Relaxed structures: P42/mnm MgF2(101) on Pm-3m SrMnO3(111)

2 cells of MgF2(101) on 2 of SrMnO3(111), with [10-1] along [01-1]; the film is strained by +1.2% and −2.5% in the plane and +0.5% along its normal. The learned potential PET-MAD placed the film on the substrate, for up to three pairs of terminations. DFT then relaxed up to 6 Å on each side of the interface, with the rest of the substrate held and the rest of the film rigid, and the same atoms of each slab alone.

The interface (64 F, 32 Mg, 22 Mn, 66 O and 22 Sr atoms), relaxed in r2SCAN+rVV10:
206
Lattice="2.679 4.6402 0 -8.037 4.6402 0 0 0 57.6" pbc="T T F"
O -5.833 6.071 6.622
Sr -0.197 0.283 6.91
Sr -2.436 4.54 6.863
O -4.184 2.434 7.057
O -1.338 2.375 7.056
O 0.031 4.677 7.054
Mn -2.774 1.639 7.806
Mn -5.383 6.209 8.25
O -3.941 5.403 8.864
O -5.221 7.86 8.859
Sr -0.079 3.198 9.074
Sr -5.247 3.052 9.181
O -2.676 3.119 9.242
O -1.337 5.428 9.247
O -6.654 5.49 9.249
O -1.236 0.774 9.253
Mn -0.015 0.052 10.313
Mn -2.62 4.624 10.271
Sr -2.651 1.544 11.306
O 1.353 3.787 11.341
O -4.067 3.919 11.339
O -2.74 6.198 11.345
O -4.053 8.475 11.332
O -1.339 3.869 11.424
O 0.011 1.519 11.471
Sr -5.375 6.191 11.466
Mn -5.358 3.094 12.479
Mn 0 3.094 12.479
Sr 0 0 13.572
O -4.019 2.32 13.572
O -1.34 2.32 13.572
O 1.339 2.32 13.572
O -5.358 4.64 13.572
Sr -2.679 4.64 13.572
O 0 4.64 13.572
O -4.019 6.96 13.572
Mn -2.679 1.547 14.666
Mn -5.358 6.187 14.666
O -1.34 0.773 15.76
Sr -5.358 3.094 15.76
O -2.679 3.094 15.76
Sr 0 3.094 15.76
O -6.697 5.413 15.76
O -4.018 5.413 15.76
O -1.339 5.413 15.76
O -5.358 7.734 15.76
Mn 0 0 16.854
Mn -2.679 4.64 16.854
Sr -2.679 1.547 17.947
O 0 1.547 17.947
O -6.698 3.867 17.947
O -4.019 3.867 17.947
O -1.339 3.867 17.947
O 1.34 3.867 17.947
Sr -5.358 6.187 17.947
O -2.679 6.187 17.947
Mn -5.358 3.094 19.041
Mn 0 3.094 19.041
Sr 0 0 20.135
O -4.019 2.32 20.135
O -1.34 2.32 20.135
O 1.339 2.32 20.135
O -5.358 4.64 20.135
Sr -2.679 4.64 20.135
O 0 4.64 20.135
O -4.019 6.96 20.135
Mn -2.679 1.547 21.228
Mn -5.358 6.187 21.228
O -1.339 0.773 22.322
Sr -5.358 3.094 22.322
O -2.679 3.094 22.322
Sr 0 3.094 22.322
O -6.697 5.413 22.322
O -4.018 5.413 22.322
O -1.339 5.413 22.322
O -5.358 7.734 22.322
Mn 0 0 23.416
Mn -2.679 4.64 23.416
Sr -2.679 1.547 24.509
O 0 1.547 24.509
O -6.698 3.867 24.509
O -4.019 3.867 24.509
O -1.339 3.867 24.509
O 1.34 3.867 24.509
Sr -5.358 6.187 24.509
O -2.679 6.187 24.509
Mn -5.308 3.076 25.612
Mn 0.055 3.081 25.617
Sr -7.994 4.644 26.64
Sr -2.648 4.635 26.619
O -6.645 6.938 26.627
O -1.29 6.925 26.611
O -5.256 4.645 26.723
O 0.12 4.641 26.732
O -1.287 2.357 26.756
O -3.963 6.989 26.753
Mn -2.59 1.533 27.816
Mn -5.276 6.172 27.818
O -1.412 5.42 28.733
O -2.877 3.162 28.774
O -6.715 5.426 28.753
O -5.513 7.868 28.809
Sr 0.065 3.143 28.908
Sr -2.673 7.701 28.887
O -1.343 0.935 29.004
O -4.047 5.511 28.976
Mn -2.546 4.559 29.781
Mn -7.845 4.653 29.852
O -1.358 3.816 30.821
O -4.084 8.368 30.873
F 0.556 1.818 31.14
F 1.585 4.413 31.342
F -3.664 4.568 31.444
F -2.015 6.673 31.363
Mg -1.115 1.755 32.188
Mg -5.265 3.781 32.24
Mg -5.652 7.402 32.158
Mg -1.745 5.033 32.38
F -5.7 5.575 32.971
F -0.003 5.53 33.05
F -1.584 3.273 33.275
F -4.066 7.617 33.258
F -0.284 0.984 33.892
F 1.342 3.127 33.87
F -4.325 3.339 33.996
F -2.614 5.453 34.083
Mg 0.799 4.82 34.769
Mg -6.567 5.98 34.754
Mg -2.576 3.658 34.882
Mg -3.2 7.141 34.895
F -2.51 1.848 35.633
F -0.782 3.985 35.649
F -6.512 4.198 35.632
F -4.813 6.27 35.628
F 0.608 1.739 36.542
F 1.577 4.271 36.543
F -3.412 4.052 36.607
F -2.455 6.606 36.621
Mg -3.365 2.25 37.383
Mg -0.016 3.409 37.384
Mg -7.384 4.57 37.383
Mg -4.035 5.729 37.384
F -1.594 2.533 38.167
F -5.612 4.853 38.167
F -0.657 5.084 38.168
F -4.675 7.404 38.168
F -0.189 0.328 39.138
F -4.207 2.648 39.138
F 0.749 2.875 39.137
F -3.269 5.195 39.137
Mg -0.829 2.002 39.923
Mg -4.848 4.322 39.923
Mg -1.499 5.482 39.922
Mg -5.518 7.802 39.922
F -1.47 3.677 40.707
F 0.272 5.765 40.707
F -5.488 5.997 40.707
F -3.746 8.085 40.707
F -0.064 1.467 41.676
F 1.678 3.56 41.677
F -4.082 3.787 41.676
F -2.341 5.88 41.677
Mg -2.312 4.075 42.461
Mg 1.037 5.234 42.462
Mg -6.33 6.395 42.461
Mg -2.981 7.554 42.462
F -2.282 2.269 43.246
F -0.54 4.357 43.246
F -6.301 4.589 43.246
F -4.559 6.677 43.246
F 0.865 2.152 44.216
F -3.153 4.472 44.216
F 1.803 4.699 44.215
F -2.216 7.019 44.215
Mg -3.125 2.667 45
Mg 0.225 3.826 45.001
Mg -7.143 4.987 45
Mg -3.794 6.146 45.001
F -1.353 2.95 45.785
F -5.372 5.27 45.785
F -0.416 5.501 45.785
F -4.435 7.821 45.785
F 0.083 0.75 46.777
F -3.936 3.07 46.777
F 0.979 3.326 46.777
F -3.039 5.646 46.777
Mg -0.574 2.408 47.552
Mg -4.593 4.728 47.552
Mg -1.275 5.906 47.553
Mg -5.293 8.226 47.553
F -2.156 1.494 48.268
F -6.175 3.814 48.268
F -1.275 4.078 48.269
F -5.294 6.398 48.269
F 0.136 1.908 49.397
F 1.953 3.953 49.396
F -3.882 4.228 49.397
F -2.066 6.273 49.396
Mg -1.549 1.008 50.062
Mg -5.567 3.328 50.062
Mg -2 4.363 50.06
Mg -6.018 6.683 50.06
F -2.11 2.655 50.85
F -0.295 4.703 50.851
F -6.128 4.975 50.85
F -4.314 7.023 50.851

The strained slab of P42/mnm MgF2(101) alone (64 F and 32 Mg atoms), relaxed in r2SCAN+rVV10:
96
Lattice="2.679 4.6402 0 -8.037 4.6402 0 0 0 33.6" pbc="T T F"
F -0.378 0.418 7.152
F -4.397 2.737 7.151
F 0.471 3.02 7.152
F -3.548 5.341 7.152
Mg -0.952 2.061 7.923
Mg -4.971 4.381 7.923
Mg -1.837 5.666 7.923
Mg -5.856 7.986 7.923
F -1.782 3.753 8.586
F 0.043 5.793 8.586
F -5.801 6.073 8.586
F -3.975 8.112 8.586
F -0.353 1.59 9.725
F 1.475 3.629 9.724
F -4.372 3.91 9.724
F -2.544 5.949 9.725
Mg -2.566 4.114 10.428
Mg 0.748 5.294 10.428
Mg -6.585 6.434 10.428
Mg -3.27 7.614 10.428
F -2.612 2.307 11.198
F -0.794 4.351 11.199
F -6.631 4.627 11.198
F -4.813 6.671 11.199
F 0.645 2.204 12.214
F -3.374 4.524 12.214
F 1.506 4.799 12.214
F -2.512 7.119 12.215
Mg -3.402 2.707 12.985
Mg -0.053 3.867 12.986
Mg -7.42 5.027 12.985
Mg -4.071 6.187 12.986
F -1.631 2.99 13.77
F -5.649 5.31 13.77
F -0.693 5.542 13.771
F -4.712 7.862 13.771
F -0.225 0.785 14.74
F -4.244 3.105 14.74
F 0.713 3.332 14.74
F -3.306 5.652 14.74
Mg -0.866 2.459 15.526
Mg -4.884 4.779 15.526
Mg -1.536 5.94 15.525
Mg -5.554 8.26 15.525
F -2.443 1.582 16.309
F -6.462 3.902 16.309
F -1.506 4.134 16.31
F -5.525 6.454 16.31
F -0.1 1.925 17.279
F 1.641 4.018 17.279
F -4.119 4.245 17.279
F -2.377 6.338 17.279
Mg -1.678 1.051 18.065
Mg -5.697 3.372 18.065
Mg -2.348 4.532 18.064
Mg -6.367 6.852 18.064
F -2.319 2.726 18.849
F -0.577 4.815 18.849
F -6.337 5.046 18.849
F -4.596 7.135 18.849
F 0.828 2.61 19.819
F -3.19 4.93 19.819
F 1.766 5.157 19.818
F -2.252 7.477 19.818
Mg -3.161 3.124 20.603
Mg 0.188 4.284 20.604
Mg -7.18 5.444 20.603
Mg -3.831 6.604 20.604
F -1.39 3.407 21.388
F -5.408 5.727 21.388
F -0.453 5.959 21.388
F -4.471 8.279 21.388
F 0.046 1.207 22.379
F -3.972 3.527 22.379
F 0.942 3.783 22.38
F -3.076 6.103 22.38
Mg -0.611 2.865 23.155
Mg -4.63 5.186 23.155
Mg -1.311 6.363 23.155
Mg -5.33 8.683 23.155
F -2.193 1.951 23.871
F -6.211 4.271 23.871
F -1.312 4.536 23.872
F -5.33 6.856 23.872
F 0.1 2.365 24.999
F 1.916 4.41 24.999
F -3.919 4.686 24.999
F -2.102 6.73 24.999
Mg -1.585 1.466 25.665
Mg -5.604 3.786 25.665
Mg -2.036 4.821 25.663
Mg -6.055 7.141 25.663
F -2.146 3.113 26.453
F -0.332 5.161 26.454
F -6.165 5.433 26.453
F -4.35 7.481 26.454

The interface (64 F, 32 Mg, 22 Mn, 66 O and 22 Sr atoms), relaxed in r2SCAN+rVV10:
206
Lattice="2.679 4.6402 0 -8.037 4.6402 0 0 0 60.48" pbc="T T F"
O -4.795 2.974 7.461
O -0.761 3.706 7.452
Sr -2.876 4.591 7.908
Mn -0.268 3.197 8.988
Mn -2.671 7.626 9.063
O 1.079 2.185 9.539
O -4.299 7.037 9.477
O -1.711 2.415 9.684
O -5.278 4.613 9.761
Sr 2.6 4.654 9.835
O 0.144 4.59 10.006
O -1.716 6.531 10.021
Mn -5.281 6.135 10.851
Mn -0.133 6.193 10.904
O -6.649 5.388 11.929
O -5.404 7.749 11.856
O -1.237 0.868 11.982
O -2.763 3.064 12.033
O -3.993 5.517 12.009
Sr -5.33 3.093 12.14
Sr -0.021 3.103 12.08
O -1.204 5.351 12.179
Mn -2.662 4.634 13.037
Mn -0.012 0.024 13.082
Sr -2.679 1.547 14.199
O 0 1.547 14.199
O -6.698 3.867 14.199
O -4.019 3.867 14.199
O -1.339 3.867 14.199
O 1.34 3.867 14.199
Sr -5.358 6.187 14.199
O -2.679 6.187 14.199
Mn -5.358 3.094 15.293
Mn 0 3.094 15.293
Sr 0 0 16.386
O -4.019 2.32 16.386
O -1.34 2.32 16.386
O 1.339 2.32 16.386
O -5.358 4.64 16.386
Sr -2.679 4.64 16.386
O 0 4.64 16.386
O -4.019 6.96 16.386
Mn -2.679 1.547 17.48
Mn -5.358 6.187 17.48
O -1.34 0.773 18.574
Sr -5.358 3.094 18.574
O -2.679 3.094 18.574
Sr 0 3.094 18.574
O -6.697 5.413 18.574
O -4.018 5.413 18.574
O -1.339 5.413 18.574
O -5.358 7.734 18.574
Mn 0 0 19.667
Mn -2.679 4.64 19.667
Sr -2.679 1.547 20.761
O 0 1.547 20.761
O -6.698 3.867 20.761
O -4.019 3.867 20.761
O -1.339 3.867 20.761
O 1.34 3.867 20.761
Sr -5.358 6.187 20.761
O -2.679 6.187 20.761
Mn -5.358 3.094 21.855
Mn 0 3.094 21.855
Sr 0 0 22.949
O -4.019 2.32 22.949
O -1.34 2.32 22.949
O 1.339 2.32 22.949
O -5.358 4.64 22.949
Sr -2.679 4.64 22.949
O 0 4.64 22.949
O -4.019 6.96 22.949
Mn -2.679 1.547 24.042
Mn -5.358 6.187 24.042
O -1.339 0.773 25.136
Sr -5.358 3.094 25.136
O -2.679 3.094 25.136
Sr 0 3.094 25.136
O -6.697 5.413 25.136
O -4.018 5.413 25.136
O -1.339 5.413 25.136
O -5.358 7.734 25.136
Mn 0 0 26.23
Mn -2.679 4.64 26.23
Sr -0.016 6.195 27.244
O -0.039 1.57 27.304
O -3.989 3.849 27.307
O -6.695 3.878 27.299
Sr -5.349 6.175 27.339
O -2.652 6.171 27.295
O -1.365 3.876 27.385
O 1.305 3.922 27.364
Mn -5.403 3.122 28.391
Mn 0.054 3.069 28.409
O 1.302 2.295 29.426
O -5.332 4.593 29.441
Sr -2.777 4.694 29.418
O -3.983 6.971 29.408
O -1.367 6.94 29.628
Sr -5.228 9.198 29.562
O -1.282 2.228 29.719
O -0.02 4.567 29.743
Mn -2.714 1.578 30.491
Mn -5.254 6.155 30.787
O -3.826 5.405 31.562
O -5.385 7.719 31.602
Sr 0.214 2.874 31.671
Sr -5.436 3.174 31.724
O -6.601 5.407 31.685
O -2.907 2.1 32.14
F 0.283 4.416 33.648
F -0.549 1.901 33.785
F -4.822 4.222 33.881
F -3.896 6.981 33.875
Mg -2.477 1.688 34.178
Mg -3.321 5.238 34.389
Mg -6.577 4.082 34.596
Mg 0.784 2.898 34.715
F -2.429 3.558 35.018
F -1.61 6.117 35.043
F -6.452 5.908 35.293
F -5.679 8.535 35.284
F -1.763 1.381 36.179
F -3.883 5.651 36.271
F 0.077 3.437 36.382
F -5.794 3.677 36.353
Mg -1.758 3.192 36.947
Mg -2.335 6.641 36.948
Mg 1.643 4.417 37.059
Mg -5.668 5.502 37.068
F -3.503 2.976 37.743
F -1.662 5.004 37.754
F -7.492 5.311 37.793
F -5.679 7.35 37.783
F -0.932 2.797 38.785
F 0.907 4.872 38.81
F -4.905 5.123 38.824
F -3.096 7.151 38.783
Mg -0.203 1.141 39.565
Mg -4.222 3.461 39.565
Mg -0.872 4.621 39.566
Mg -4.891 6.941 39.566
F -2.643 4.338 40.35
F -0.902 6.425 40.349
F -6.662 6.658 40.35
F -4.92 8.745 40.349
F -0.969 1.671 41.32
F -4.987 3.991 41.32
F -0.027 4.225 41.319
F -4.045 6.545 41.319
Mg 0.61 2.548 42.104
Mg -3.409 4.868 42.104
Mg -0.06 6.029 42.105
Mg -4.078 8.348 42.105
F -2.768 3.193 42.889
F -6.787 5.513 42.889
F -1.831 5.746 42.889
F -5.849 8.066 42.889
F -0.156 3.078 43.859
F -4.174 5.399 43.859
F 0.786 5.633 43.858
F -3.232 7.953 43.858
Mg -1.926 2.796 44.644
Mg 1.422 3.956 44.643
Mg -5.944 5.116 44.644
Mg -2.596 6.276 44.643
F -3.697 2.513 45.428
F -1.955 4.601 45.428
F -7.715 4.833 45.428
F -5.974 6.921 45.428
F -1.08 2.401 46.397
F 0.657 4.486 46.398
F -5.099 4.721 46.397
F -3.362 6.806 46.398
Mg -0.444 0.724 47.182
Mg -4.463 3.044 47.182
Mg -1.113 4.204 47.183
Mg -5.132 6.524 47.183
F -2.884 3.921 47.967
F -1.143 6.008 47.967
F -6.903 6.241 47.967
F -5.161 8.329 47.967
F -1.199 1.224 48.959
F -5.217 3.544 48.959
F -0.302 3.801 48.959
F -4.321 6.121 48.959
Mg 0.355 2.142 49.735
Mg -3.663 4.462 49.735
Mg -0.284 5.605 49.734
Mg -4.303 7.925 49.734
F -2.962 2.792 50.45
F -6.981 5.112 50.45
F -2.081 5.377 50.451
F -6.1 7.697 50.451
F -0.358 2.644 51.578
F -4.377 4.964 51.578
F 0.504 5.239 51.579
F -3.514 7.559 51.579
Mg -2.238 2.508 52.244
Mg 1.328 3.542 52.242
Mg -6.257 4.829 52.244
Mg -2.69 5.862 52.242
F -2.132 4.215 53.033
F -6.151 6.535 53.033
F -1.266 6.811 53.032
F -5.284 9.131 53.032
